Relaxed structures from a DFT study of a single Cu adatom at an A step (with a square microfacet), with Ge in every second site of its edge, of Cu(111)

They can include metastable forms and reference structures, such as a clean host or a free molecule. Learned potentials proposed many of the starting structures, and made any amorphous part.

A clean slab (Cu78Ge2), relaxed in r2SCAN+rVV10 with the first 40 atoms held:
80
Lattice="10.0709 0 0 0 10.3808 0 0 0 23.7" pbc="T T F"
Cu 0 1.221 2
Cu 2.518 1.221 2
Cu 5.035 1.221 2
Cu 7.553 1.221 2
Cu 1.259 9.465 2.432
Cu 3.777 9.465 2.432
Cu 6.294 9.465 2.432
Cu 8.812 9.465 2.432
Cu 0 7.328 2.864
Cu 2.518 7.328 2.864
Cu 5.035 7.328 2.864
Cu 7.553 7.328 2.864
Cu 1.259 5.19 3.295
Cu 3.777 5.19 3.295
Cu 6.294 5.19 3.295
Cu 8.812 5.19 3.295
Cu 0 3.053 3.727
Cu 2.518 3.053 3.727
Cu 5.035 3.053 3.727
Cu 7.553 3.053 3.727
Cu 1.259 0.916 4.159
Cu 3.777 0.916 4.159
Cu 6.294 0.916 4.159
Cu 8.812 0.916 4.159
Cu 0 9.16 4.591
Cu 2.518 9.16 4.591
Cu 5.035 9.16 4.591
Cu 7.553 9.16 4.591
Cu 1.259 7.022 5.022
Cu 3.777 7.022 5.022
Cu 6.294 7.022 5.022
Cu 8.812 7.022 5.022
Cu 0 4.885 5.454
Cu 2.518 4.885 5.454
Cu 5.035 4.885 5.454
Cu 7.553 4.885 5.454
Cu 1.259 2.748 5.886
Cu 3.777 2.748 5.886
Cu 6.294 2.748 5.886
Cu 8.812 2.748 5.886
Cu 2.52 0.603 6.317
Cu 5.033 0.603 6.317
Cu 7.556 0.603 6.317
Cu 10.068 0.603 6.317
Cu 1.259 8.848 6.745
Cu 6.294 8.848 6.745
Cu 3.777 8.864 6.763
Cu 8.812 8.864 6.763
Cu 2.519 6.706 7.164
Cu 5.034 6.706 7.164
Cu 7.554 6.706 7.164
Cu 10.07 6.706 7.164
Cu 1.259 4.564 7.596
Cu 3.777 4.561 7.597
Cu 6.294 4.564 7.596
Cu 8.812 4.561 7.597
Cu 0.003 2.407 8.013
Cu 2.515 2.407 8.013
Cu 5.038 2.407 8.013
Cu 7.551 2.407 8.013
Cu 1.259 0.255 8.494
Cu 6.294 0.255 8.494
Cu 3.777 0.287 8.576
Cu 8.812 0.287 8.576
Cu -0.001 8.525 8.887
Cu 2.518 8.525 8.887
Cu 5.035 8.525 8.887
Cu 7.554 8.525 8.887
Cu 1.259 6.411 9.295
Cu 3.777 6.411 9.305
Cu 6.294 6.411 9.295
Cu 8.812 6.411 9.305
Cu 0.003 4.311 9.736
Cu 2.515 4.311 9.736
Cu 5.038 4.311 9.736
Cu 7.551 4.311 9.736
Cu 1.259 2.176 10.126
Cu 6.294 2.176 10.126
Ge 3.777 2.224 10.226
Ge 8.812 2.224 10.226

A clean slab (Cu78Ge2), relaxed in PBEsol with the first 40 atoms held:
80
Lattice="10.08 0 0 0 10.3902 0 0 0 23.7213" pbc="T T F"
Cu 0 1.222 2.002
Cu 2.52 1.222 2.002
Cu 5.04 1.222 2.002
Cu 7.56 1.222 2.002
Cu 1.26 9.473 2.434
Cu 3.78 9.473 2.434
Cu 6.3 9.473 2.434
Cu 8.82 9.473 2.434
Cu 0 7.334 2.866
Cu 2.52 7.334 2.866
Cu 5.04 7.334 2.866
Cu 7.56 7.334 2.866
Cu 1.26 5.195 3.298
Cu 3.78 5.195 3.298
Cu 6.3 5.195 3.298
Cu 8.82 5.195 3.298
Cu 0 3.056 3.731
Cu 2.52 3.056 3.731
Cu 5.04 3.056 3.731
Cu 7.56 3.056 3.731
Cu 1.26 0.917 4.163
Cu 3.78 0.917 4.163
Cu 6.3 0.917 4.163
Cu 8.82 0.917 4.163
Cu 0 9.168 4.595
Cu 2.52 9.168 4.595
Cu 5.04 9.168 4.595
Cu 7.56 9.168 4.595
Cu 1.26 7.029 5.027
Cu 3.78 7.029 5.027
Cu 6.3 7.029 5.027
Cu 8.82 7.029 5.027
Cu 0 4.889 5.459
Cu 2.52 4.889 5.459
Cu 5.04 4.889 5.459
Cu 7.56 4.889 5.459
Cu 1.26 2.75 5.891
Cu 3.78 2.75 5.891
Cu 6.3 2.75 5.891
Cu 8.82 2.75 5.891
Cu 2.522 0.603 6.322
Cu 5.038 0.603 6.322
Cu 7.562 0.603 6.322
Cu 10.078 0.603 6.322
Cu 1.26 8.858 6.751
Cu 3.78 8.872 6.766
Cu 6.3 8.858 6.751
Cu 8.82 8.872 6.766
Cu -0.001 6.714 7.169
Cu 2.521 6.714 7.169
Cu 5.039 6.714 7.169
Cu 7.561 6.714 7.169
Cu 1.26 4.569 7.602
Cu 3.78 4.566 7.603
Cu 6.3 4.569 7.602
Cu 8.82 4.566 7.603
Cu 0.002 2.41 8.017
Cu 2.518 2.41 8.017
Cu 5.042 2.41 8.017
Cu 7.557 2.41 8.017
Cu 1.26 0.26 8.506
Cu 6.3 0.26 8.506
Cu 3.78 0.288 8.578
Cu 8.82 0.288 8.578
Cu 2.521 8.535 8.891
Cu 5.039 8.535 8.891
Cu 7.561 8.535 8.891
Cu 10.079 8.535 8.891
Cu 1.26 6.421 9.3
Cu 3.78 6.42 9.309
Cu 6.3 6.421 9.3
Cu 8.82 6.42 9.309
Cu 0.003 4.321 9.742
Cu 2.517 4.321 9.742
Cu 5.043 4.321 9.742
Cu 7.557 4.321 9.742
Cu 1.26 2.193 10.126
Cu 6.3 2.193 10.126
Ge 3.78 2.231 10.225
Ge 8.82 2.231 10.225

A clean slab (Cu78Ge2), relaxed in RPBE with the first 40 atoms held:
80
Lattice="10.3891 0 0 0 10.7089 0 0 0 24.4489" pbc="T T F"
Cu 0 1.26 2.063
Cu 2.597 1.26 2.063
Cu 5.194 1.26 2.063
Cu 7.792 1.26 2.063
Cu 1.299 9.764 2.509
Cu 3.896 9.764 2.509
Cu 6.493 9.764 2.509
Cu 9.091 9.764 2.509
Cu 0 7.559 2.954
Cu 2.597 7.559 2.954
Cu 5.194 7.559 2.954
Cu 7.792 7.559 2.954
Cu 1.299 5.354 3.4
Cu 3.896 5.354 3.4
Cu 6.493 5.354 3.4
Cu 9.091 5.354 3.4
Cu 0 3.15 3.845
Cu 2.597 3.15 3.845
Cu 5.194 3.15 3.845
Cu 7.792 3.15 3.845
Cu 1.299 0.945 4.29
Cu 3.896 0.945 4.29
Cu 6.493 0.945 4.29
Cu 9.091 0.945 4.29
Cu 0 9.449 4.736
Cu 2.597 9.449 4.736
Cu 5.194 9.449 4.736
Cu 7.792 9.449 4.736
Cu 1.299 7.244 5.181
Cu 3.896 7.244 5.181
Cu 6.493 7.244 5.181
Cu 9.091 7.244 5.181
Cu 0 5.04 5.627
Cu 2.597 5.04 5.627
Cu 5.194 5.04 5.627
Cu 7.792 5.04 5.627
Cu 1.299 2.835 6.072
Cu 3.896 2.835 6.072
Cu 6.493 2.835 6.072
Cu 9.091 2.835 6.072
Cu 2.599 0.622 6.51
Cu 5.193 0.622 6.51
Cu 7.794 0.622 6.51
Cu 10.387 0.622 6.51
Cu 1.299 9.129 6.953
Cu 3.896 9.146 6.971
Cu 6.493 9.129 6.953
Cu 9.091 9.146 6.971
Cu -0.001 6.917 7.385
Cu 2.598 6.917 7.385
Cu 5.194 6.917 7.385
Cu 7.793 6.917 7.385
Cu 1.299 4.705 7.832
Cu 3.896 4.703 7.834
Cu 6.493 4.705 7.832
Cu 9.091 4.703 7.834
Cu 0.002 2.479 8.267
Cu 2.595 2.479 8.267
Cu 5.196 2.479 8.267
Cu 7.79 2.479 8.267
Cu 1.299 0.264 8.757
Cu 3.896 0.3 8.842
Cu 6.493 0.264 8.757
Cu 9.091 0.3 8.842
Cu 2.599 8.795 9.158
Cu 5.193 8.795 9.158
Cu 7.793 8.795 9.158
Cu 10.388 8.795 9.158
Cu 1.299 6.614 9.582
Cu 3.896 6.615 9.592
Cu 6.493 6.614 9.582
Cu 9.091 6.615 9.592
Cu 0 4.452 10.041
Cu 2.597 4.452 10.041
Cu 5.195 4.452 10.041
Cu 7.792 4.452 10.041
Cu 1.299 2.264 10.441
Cu 6.493 2.264 10.441
Ge 3.896 2.308 10.537
Ge 9.091 2.308 10.537
